Relaxed structures from a DFT study of Al substituting for Rh at the asymmetric 52.2° grain boundary (3 -4 0)/(2 -11 10) (Σ75) in CsCl-type RhAl

They can include metastable forms and reference structures, such as a clean host or a free molecule. Learned potentials proposed many of the starting structures, and made any amorphous part.

A form of the boundary (Al171Rh139), relaxed in r2SCAN:
310
Lattice="8.9356 0 -0.0013 -2.9785 14.8927 0.0003 -1.9317 7.6584 32.443" pbc="T T T"
Rh 0 0 0
Rh 0 14.89 0.006
Al -1.494 12.808 0.316
Al 1.484 12.811 0.321
Al 4.462 12.81 0.312
Rh -0.006 10.717 0.598
Rh 2.969 10.712 0.6
Rh 5.952 10.713 0.597
Al -1.492 8.629 0.909
Al 1.486 8.629 0.913
Al 4.465 8.626 0.908
Rh 0.003 6.558 1.186
Rh 2.983 6.554 1.188
Rh 5.959 6.552 1.19
Al 1.497 4.478 1.487
Al 4.476 4.472 1.488
Al 7.45 4.476 1.49
Rh 0.004 2.384 1.77
Rh 2.986 2.373 1.762
Rh 5.959 2.369 1.762
Al -1.493 15.177 2.087
Al 1.49 15.176 2.087
Al 4.462 15.178 2.087
Rh -0.008 13.099 2.395
Rh 2.971 13.111 2.385
Rh 5.947 13.107 2.374
Al 4.452 11.008 2.647
Al -1.496 11.004 2.666
Al 1.476 11.005 2.67
Rh -0.003 8.923 2.996
Rh 2.979 8.913 3.006
Rh 5.947 8.919 2.994
Al 4.475 6.838 3.311
Al 1.503 6.85 3.309
Al 7.446 6.85 3.305
Rh 5.966 4.751 3.549
Rh 0.013 4.792 3.55
Rh 2.992 4.764 3.551
Al 1.516 2.669 3.812
Al 4.483 2.668 3.835
Al 7.433 2.668 3.823
Rh -2.988 15.446 4.157
Rh 0.001 15.448 4.162
Rh 2.969 15.45 4.181
Al -1.522 13.388 4.521
Al 1.49 13.394 4.553
Al 4.442 13.404 4.561
Rh -0.016 11.299 4.718
Rh 2.966 11.309 4.704
Rh 5.911 11.301 4.68
Al -1.555 9.203 5.148
Al 1.523 9.215 5.161
Al 4.462 9.21 5.205
Rh 2.998 7.127 5.42
Rh 5.957 7.128 5.377
Rh 0.021 7.151 5.4
Al 4.481 5.05 5.727
Al 1.527 5.062 5.707
Al 7.486 5.067 5.675
Rh 0.023 2.937 5.802
Rh 3.006 2.92 5.872
Rh 5.974 2.935 5.905
Al -1.492 15.72 6.243
Al 1.474 15.764 6.282
Al 4.471 15.751 6.277
Al 1.55 11.525 6.721
Al 4.419 11.506 6.731
Al -1.627 11.553 6.666
Rh -0.041 13.63 6.678
Rh 5.907 13.667 6.748
Rh 2.934 13.765 6.897
Rh -0.079 9.597 7.182
Al -1.38 7.336 7.532
Al 1.541 7.457 7.514
Al 4.491 7.595 7.585
Al 1.473 3.126 7.769
Al 7.589 3.22 7.798
Rh 6.03 5.357 7.777
Rh 3.061 5.32 7.896
Rh 0.138 5.352 7.927
Al 4.456 3.211 7.997
Al 6.674 9.513 8.593
Rh 4.238 10 8.693
Al -0.166 11.717 8.766
Al -1.555 14.311 8.754
Al 1.225 14.314 8.778
Al 1.774 9.717 9.035
Al 5.785 12.06 8.975
Al 2.999 12.281 8.979
Al 4.551 14.684 9.039
Al -0.254 16.55 9.566
Rh -2.944 16.826 9.588
Al 6.258 2.395 9.798
Al 7.461 4.943 9.853
Al 4.739 5.529 9.908
Al 1.665 4.395 9.955
Al 0.508 6.908 10.142
Rh 6.954 7.444 10.341
Al 4.523 8.291 10.471
Al -0.445 9.542 10.71
Rh 6.058 10.311 10.894
Rh 1.091 11.663 10.873
Al 3.542 10.812 11
Al -1.445 12.4 11.069
Rh 4.908 13.065 11.104
Rh 0.033 14.511 11.114
Al 2.501 13.799 11.257
Al -2.468 15.145 11.398
Rh 3.993 15.825 11.565
Al 1.499 16.564 11.704
Al -0.48 3.062 11.804
Rh -0.984 17.299 11.776
Rh 5.988 3.79 11.888
Al 3.473 4.422 12.099
Rh 0.986 5.17 12.171
Al 7.443 5.865 12.317
Rh 4.916 6.503 12.281
Al 2.495 7.208 12.414
Rh 0.044 7.885 12.548
Al 6.491 8.56 12.644
Rh 4.004 9.243 12.833
Al 1.534 9.95 12.774
Rh -0.926 10.681 12.963
Al 5.49 11.385 13.071
Rh 2.994 12.048 13.162
Al 0.531 12.779 13.166
Rh -1.948 13.471 13.306
Al 4.495 14.141 13.423
Rh 2.003 14.844 13.532
Al -0.475 15.546 13.568
Rh -2.957 16.242 13.739
Al 3.502 16.956 13.801
Al 1.496 3.453 14.039
Rh 1.017 17.636 13.953
Rh -0.978 4.133 14.152
Al 5.476 4.835 14.218
Rh 3.006 5.528 14.364
Al 0.514 6.221 14.458
Rh 6.952 6.906 14.57
Al 4.496 7.579 14.658
Rh 2.002 8.295 14.746
Al -0.466 8.984 14.829
Rh 5.996 9.681 14.963
Al 3.499 10.378 15.057
Rh 1.018 11.077 15.123
Al -1.458 11.774 15.218
Rh 4.989 12.468 15.323
Al 2.506 13.154 15.427
Rh 0.027 13.864 15.495
Al -2.454 14.554 15.595
Rh 3.996 15.246 15.709
Al 1.516 15.933 15.811
Rh -0.965 16.642 15.899
Al -3.449 17.333 16.011
Rh 3.001 18.025 16.112
Al 3.5 3.829 16.221
Rh 1.02 4.526 16.331
Al 7.47 5.218 16.432
Rh 4.986 5.909 16.544
Al 2.504 6.617 16.632
Rh 0.025 7.305 16.734
Al 6.474 7.996 16.848
Rh 3.994 8.687 16.948
Al 1.515 9.397 17.016
Rh -0.968 10.082 17.12
Al 5.478 10.777 17.225
Rh 3.002 11.474 17.32
Al 0.522 12.172 17.386
Rh -1.976 12.869 17.48
Al 4.487 13.567 17.614
Rh 2.018 14.255 17.697
Al -0.476 14.971 17.785
Rh -2.931 15.645 17.873
Al 3.506 16.329 17.985
Rh 1.015 17.023 18.079
Al -1.455 17.716 18.225
Rh 4.999 18.418 18.291
Al 2.524 19.098 18.404
Rh 3.004 4.914 18.49
Al 0.518 5.595 18.642
Rh 6.978 6.309 18.704
Al 4.496 7.005 18.875
Rh 2.017 7.707 18.911
Al -0.474 8.41 19.02
Rh 5.968 9.079 19.137
Al 3.49 9.772 19.277
Rh 1.026 10.503 19.281
Al -1.469 11.166 19.372
Rh 4.947 11.87 19.48
Rh 0.016 13.308 19.611
Al 2.486 12.6 19.67
Al -2.47 13.991 19.799
Rh 3.976 14.665 19.895
Al 1.526 15.343 20.029
Al -3.422 16.685 20.126
Rh -0.896 16.047 20.162
Rh 3.035 17.38 20.272
Al 0.548 18.129 20.344
Rh -1.967 18.761 20.555
Al 4.5 19.488 20.639
Rh 5.005 5.251 20.667
Al 2.521 5.986 20.739
Rh 0.028 6.725 20.878
Al 6.488 7.406 21.045
Al 1.519 8.752 21.186
Rh 3.988 8.04 21.329
Rh -0.887 9.486 21.339
Al 5.465 10.151 21.375
Al 0.478 11.739 21.443
Rh -2.038 12.24 21.549
Rh 2.93 10.887 21.571
Al 4.465 13.009 21.734
Al -0.502 14.26 21.972
Rh -2.933 15.107 22.102
Al 3.513 15.643 22.301
Al -0.719 17.021 22.535
Al 2.356 18.156 22.488
Al -3.44 17.608 22.59
Al -2.237 20.155 22.645
Rh 6.964 5.724 22.855
Al 4.275 6.001 22.877
Al -0.53 7.867 23.404
Al 2.246 12.834 23.409
Al 1.022 10.269 23.464
Al -1.765 10.491 23.468
Al 2.796 8.236 23.666
Al 5.576 8.24 23.689
Al 4.186 10.834 23.677
Rh -0.217 12.551 23.75
Al -2.653 13.038 23.85
Al -0.435 19.339 24.446
Rh 0.959 17.231 24.547
Rh 3.883 17.199 24.516
Al -3.569 19.331 24.645
Rh -2.01 17.194 24.666
Al 2.548 19.425 24.674
Al -0.471 14.956 24.858
Al 2.48 15.093 24.929
Al 5.4 15.214 24.911
Rh 4.1 12.954 25.261
Rh 1.086 8.786 25.546
Rh -1.886 8.884 25.695
Al -0.398 11.045 25.712
Al 2.471 11.026 25.722
Rh 4.061 8.921 25.765
Al 5.647 10.998 25.777
Al -0.451 6.8 26.166
Al 2.546 6.787 26.161
Al 5.513 6.83 26.201
Rh -1.954 19.616 26.538
Rh 1.014 19.631 26.571
Rh 3.997 19.613 26.641
Al -0.46 17.501 26.716
Al 2.493 17.488 26.736
Al -3.465 17.484 26.768
Rh 1.023 15.423 27.023
Rh 4 15.399 27.043
Rh -1.937 15.422 27.066
Al -0.442 13.34 27.238
Al 2.497 13.336 27.282
Al 5.576 13.348 27.295
Rh 1.055 11.241 27.739
Rh 4.036 11.252 27.725
Rh -1.89 11.25 27.763
Al -0.421 9.147 27.882
Al 2.53 9.157 27.89
Al 5.543 9.163 27.922
Rh 1.051 7.101 28.262
Rh 4.019 7.103 28.281
Rh 7.009 7.105 28.286
Al -3.412 19.882 28.62
Al -0.463 19.882 28.608
Al 2.505 19.882 28.631
Rh -1.945 17.799 28.894
Rh 1.029 17.786 28.892
Rh 4.007 17.759 28.893
Al -3.425 15.7 29.138
Al -0.455 15.713 29.132
Al 2.517 15.7 29.134
Rh -1.927 13.632 29.45
Rh 1.042 13.638 29.437
Rh 4.024 13.628 29.447
Al -0.431 11.543 29.796
Al 2.544 11.546 29.773
Al 5.516 11.547 29.777
Rh 4.028 9.451 30.048
Rh -1.926 9.444 30.069
Rh 1.05 9.44 30.058
Al -0.442 7.372 30.356
Al 2.531 7.374 30.356
Al 5.514 7.374 30.356
Rh -1.939 20.182 30.681
Rh 1.035 20.177 30.681
Rh 4.017 20.167 30.673
Al -3.43 18.075 30.953
Al -0.455 18.079 30.955
Al 2.523 18.073 30.956
Rh -1.938 15.998 31.253
Rh 1.038 15.997 31.255
Rh 4.018 15.993 31.257
Al -0.444 13.925 31.535
Al 2.534 13.921 31.53
Al 5.512 13.921 31.534
Rh -1.931 11.837 31.846
Rh 1.051 11.838 31.843
Rh 4.026 11.834 31.845
Al -0.441 9.74 32.131
Al 2.536 9.74 32.122
Al 5.514 9.743 32.127
Rh 4.021 7.661 32.437

A form of the boundary (Al175Rh143), relaxed in r2SCAN:
318
Lattice="8.9356 0 -0.0039 -2.9785 14.8927 0.0096 -5.6782 7.5801 33.0484" pbc="T T T"
Rh 0 0 0
Rh 2.977 14.892 0.012
Al -1.477 12.826 0.312
Al 1.504 12.819 0.307
Al 4.474 12.822 0.321
Rh 0.017 10.754 0.544
Rh 2.999 10.732 0.587
Rh 5.966 10.745 0.598
Al -1.502 8.636 0.845
Al 1.509 8.633 0.829
Al 4.477 8.637 0.87
Rh -0.008 6.53 1.186
Rh 2.965 6.551 1.208
Rh 5.953 6.554 1.213
Al 7.43 4.448 1.492
Al 1.472 4.451 1.497
Al 4.444 4.461 1.511
Rh -0.01 2.34 1.779
Rh 2.961 2.376 1.783
Rh 5.941 2.353 1.803
Al -1.479 15.18 2.122
Al 1.484 15.176 2.119
Al 4.473 15.171 2.116
Rh 0.021 13.114 2.404
Rh 2.992 13.105 2.41
Rh 5.969 13.109 2.417
Al -1.459 11.032 2.648
Al 1.517 11.027 2.654
Al 4.491 11.028 2.707
Rh 0.009 8.916 2.809
Rh 2.991 8.931 2.924
Rh 5.958 8.921 2.952
Al 1.422 6.835 3.332
Al 4.466 6.851 3.315
Al -1.46 6.84 3.385
Rh -0.038 4.735 3.531
Rh 2.947 4.75 3.573
Rh 5.932 4.779 3.561
Al 1.475 2.674 3.906
Al 4.426 2.672 3.87
Al 7.417 2.664 3.864
Rh 2.979 15.433 4.198
Rh -2.963 15.458 4.23
Rh 0.011 15.465 4.22
Al -1.437 13.401 4.551
Al 4.501 13.38 4.59
Rh 0.058 11.319 4.679
Al 1.485 13.407 4.68
Al -1.361 9.205 4.841
Rh 3.015 11.303 4.792
Rh 6.045 11.261 4.794
Al 1.4 9.137 4.857
Al 4.436 9.206 5.041
Rh 2.945 7.117 5.325
Rh 5.952 7.218 5.496
Al 4.441 5.137 5.645
Al 1.3 5.165 5.624
Al -1.572 5.034 5.69
Rh -0.076 2.992 5.941
Rh 5.884 2.981 5.896
Rh 2.944 2.989 6.017
Al -1.509 15.771 6.332
Al 1.582 15.799 6.295
Al 4.461 15.811 6.263
Al -0.877 7.323 6.696
Al 4.586 11.553 6.776
Rh -2.862 13.695 6.752
Rh 3.149 13.691 6.843
Rh 0.023 9.57 6.92
Al 1.593 11.609 6.878
Al -1.186 11.874 6.872
Al 2.602 8.807 7.081
Al -2.599 9.443 7.09
Rh 0.252 14.06 7.504
Al 2.5 6.06 7.82
Al 1.337 3.431 7.884
Rh -0.161 5.362 7.94
Al 7.196 3.258 7.976
Al 4.408 3.86 7.953
Al 5.497 6.525 8.135
Al 0.027 16.349 8.467
Al 0.602 7.846 8.724
Al 4.791 14.559 8.7
Al 4.467 9.272 8.879
Rh -2.947 11.377 8.913
Rh 1.958 10.098 9.054
Al -0.646 10.285 9.105
Al 3.544 12.071 9.156
Al -1.557 13.591 9.234
Al 0.913 12.502 9.299
Al 2.246 14.872 9.265
Al -2.346 16.183 9.896
Rh 6.14 4.669 9.976
Rh 4.118 16.658 9.971
Al 4.708 2.54 10.148
Rh 2.233 3.274 10.123
Al -0.3 3.96 10.17
Al 3.691 5.394 10.293
Rh 1.239 6.062 10.396
Al -1.331 6.741 10.41
Rh 5.124 7.473 10.548
Al 2.625 8.167 10.705
Al -2.417 9.574 10.934
Rh 0.092 8.835 10.955
Rh 4.066 10.315 11.077
Rh -0.875 11.721 11.17
Al 1.579 10.92 11.33
Al -3.387 12.407 11.26
Rh 2.992 13.069 11.384
Al 0.566 13.812 11.636
Rh -1.87 14.429 11.706
Al -4.339 15.066 11.766
Rh 2.121 15.777 11.937
Al -0.338 16.472 11.943
Al 6.614 3.011 12.128
Rh -2.827 17.201 12.131
Rh 4.144 3.712 12.282
Al 1.648 4.394 12.332
Rh -0.849 5.088 12.408
Al 5.628 5.775 12.442
Rh 3.14 6.478 12.617
Al 0.653 7.132 12.705
Rh -1.861 7.857 12.821
Al 4.606 8.558 12.896
Rh 2.124 9.243 13.089
Al -0.408 9.979 13.144
Rh -2.875 10.667 13.226
Al 3.579 11.379 13.336
Rh 1.085 12.055 13.496
Al -1.388 12.74 13.545
Rh -3.869 13.422 13.652
Al 2.611 14.12 13.776
Rh 0.132 14.831 13.912
Al -2.35 15.512 13.97
Rh -4.823 16.207 14.087
Al 1.637 16.905 14.161
Al -0.36 3.408 14.34
Rh -0.847 17.603 14.273
Rh 6.102 4.101 14.425
Al 3.62 4.794 14.527
Rh 1.133 5.485 14.617
Al -1.356 6.18 14.698
Rh 5.101 6.873 14.798
Al 2.627 7.558 14.919
Rh 0.131 8.26 15.008
Al -2.356 8.959 15.095
Rh 4.106 9.657 15.224
Al 1.619 10.349 15.332
Rh -0.876 11.048 15.427
Al -3.355 11.746 15.537
Rh 3.104 12.437 15.65
Al 0.621 13.142 15.772
Rh -1.861 13.83 15.85
Al -4.341 14.523 15.954
Rh 2.121 15.219 16.07
Al -0.364 15.919 16.163
Rh -2.848 16.608 16.254
Al -5.33 17.304 16.346
Rh 1.13 17.998 16.443
Al 1.621 3.799 16.521
Rh -0.851 4.475 16.611
Al 5.609 5.169 16.708
Rh 3.127 5.865 16.8
Al 0.643 6.554 16.891
Rh -1.842 7.254 16.984
Al 4.62 7.949 17.1
Rh 2.14 8.643 17.204
Al -0.342 9.331 17.282
Rh -2.825 10.036 17.404
Al 3.634 10.727 17.517
Rh 1.155 11.425 17.627
Al -1.34 12.124 17.722
Rh -3.827 12.816 17.83
Al 2.635 13.514 17.959
Rh 0.148 14.213 18.046
Al -2.348 14.915 18.135
Rh -4.822 15.6 18.256
Al 1.635 16.292 18.356
Rh -0.854 16.988 18.437
Al -3.341 17.678 18.528
Rh -5.823 18.372 18.629
Al 0.639 19.065 18.714
Rh 1.126 4.87 18.781
Al -1.358 5.568 18.893
Rh 5.102 6.266 18.967
Al 2.629 6.961 19.084
Rh 0.147 7.642 19.142
Al -2.332 8.353 19.278
Rh 4.148 9.051 19.402
Al 1.667 9.732 19.509
Rh -0.806 10.418 19.558
Al -3.3 11.093 19.718
Rh 3.154 11.806 19.829
Al 0.687 12.493 19.91
Rh -1.845 13.23 19.965
Al -4.327 13.915 20.158
Rh 2.14 14.616 20.233
Al -0.374 15.341 20.349
Rh -2.861 15.994 20.437
Al -5.349 16.698 20.612
Rh 1.128 17.385 20.646
Al -1.369 18.079 20.722
Rh -3.865 18.761 20.772
Rh 3.106 5.272 20.923
Al -6.335 19.462 20.926
Al 0.617 6 21.111
Rh -1.842 6.696 21.117
Al 4.618 7.407 21.288
Rh 2.149 8.044 21.348
Al -0.287 8.661 21.418
Rh -2.713 9.403 21.67
Al -1.3 11.553 21.724
Al 3.666 10.066 21.794
Rh 1.153 10.751 21.884
Rh -3.787 12.158 21.977
Al 2.696 12.899 22.12
Rh 0.187 13.638 22.099
Al -2.346 14.306 22.349
Rh -4.845 15 22.506
Al 1.61 15.732 22.644
Rh -0.96 16.41 22.658
Al -3.412 17.079 22.761
Al 0.579 18.513 22.884
Rh -1.954 19.199 22.931
Al -4.429 19.933 22.906
Rh -3.839 5.814 23.084
Rh -5.861 17.803 23.078
Al 2.625 6.289 23.158
Al -1.967 7.601 23.79
Al 1.836 8.882 23.821
Al -0.634 9.97 23.756
Al -3.265 10.402 23.898
Al 0.925 12.188 23.949
Rh -1.679 12.374 24
Rh 3.226 11.095 24.142
Al -4.188 13.201 24.175
Al -0.323 14.627 24.331
Al -4.512 7.914 24.354
Al 0.252 6.123 24.587
Al -5.218 15.948 24.919
Rh 0.44 17.111 25.114
Al -4.129 18.612 25.101
Al -6.917 19.215 25.078
Al -2.221 16.412 25.234
Al -1.058 19.042 25.17
Rh 0.027 8.413 25.55
Al 2.878 13.03 25.964
Al -2.323 13.666 25.974
Rh 0.256 12.903 26.134
Rh -2.87 8.781 26.211
Al 1.465 10.599 26.182
Al -1.314 10.863 26.176
Rh 3.141 8.778 26.302
Al -4.307 10.92 26.278
Al 1.156 15.15 26.358
Al 1.788 6.702 26.722
Al -4.182 6.662 26.791
Al -1.303 6.674 26.759
Rh -2.665 19.484 27.037
Rh 0.355 19.48 27.114
Rh -5.605 19.491 27.158
Al -4.162 17.336 27.409
Al -1.021 17.308 27.43
Al 1.851 17.438 27.364
Rh -5.673 15.255 27.558
Rh -2.666 15.356 27.729
Al -4.157 13.266 28.013
Al -1.121 13.335 28.197
Al 1.64 13.268 28.214
Rh -5.766 11.212 28.26
Rh -2.736 11.17 28.262
Al -1.206 9.066 28.374
Rh 0.221 11.153 28.375
Al -4.222 9.093 28.464
Al 1.716 9.072 28.503
Rh 0.268 7.008 28.834
Rh 3.242 7.015 28.825
Rh -2.7 7.04 28.856
Al -1.196 19.799 29.148
Al -7.138 19.809 29.19
Al -4.147 19.801 29.184
Rh -5.653 17.694 29.493
Rh -2.668 17.722 29.481
Rh 0.317 17.738 29.524
Al -4.187 15.622 29.739
Al -1.143 15.638 29.722
Al 1.739 15.633 29.669
Rh -2.712 13.541 30.13
Rh -5.679 13.551 30.102
Rh 0.27 13.557 30.246
Al -4.213 11.445 30.347
Al -1.238 11.446 30.401
Al 1.738 11.441 30.406
Rh -5.69 9.364 30.637
Rh -2.713 9.368 30.644
Rh 0.258 9.359 30.65
Al -4.194 7.302 30.938
Al -1.205 7.297 30.935
Al 1.758 7.292 30.933
Rh -5.662 20.119 31.251
Rh -2.682 20.097 31.271
Rh 0.289 20.132 31.275
Al -4.165 18.012 31.543
Al -7.151 18.024 31.562
Al -1.193 18.021 31.557
Rh -5.674 15.919 31.841
Rh -2.686 15.922 31.846
Rh 0.287 15.943 31.868
Al -4.198 13.836 32.184
Al -1.23 13.839 32.225
Al 1.781 13.837 32.209
Rh -5.687 11.728 32.456
Rh -2.72 11.741 32.467
Rh 0.262 11.719 32.51
Al 1.756 9.647 32.743
Al -4.195 9.65 32.733
Al -1.225 9.653 32.747
Rh -2.699 7.581 33.042
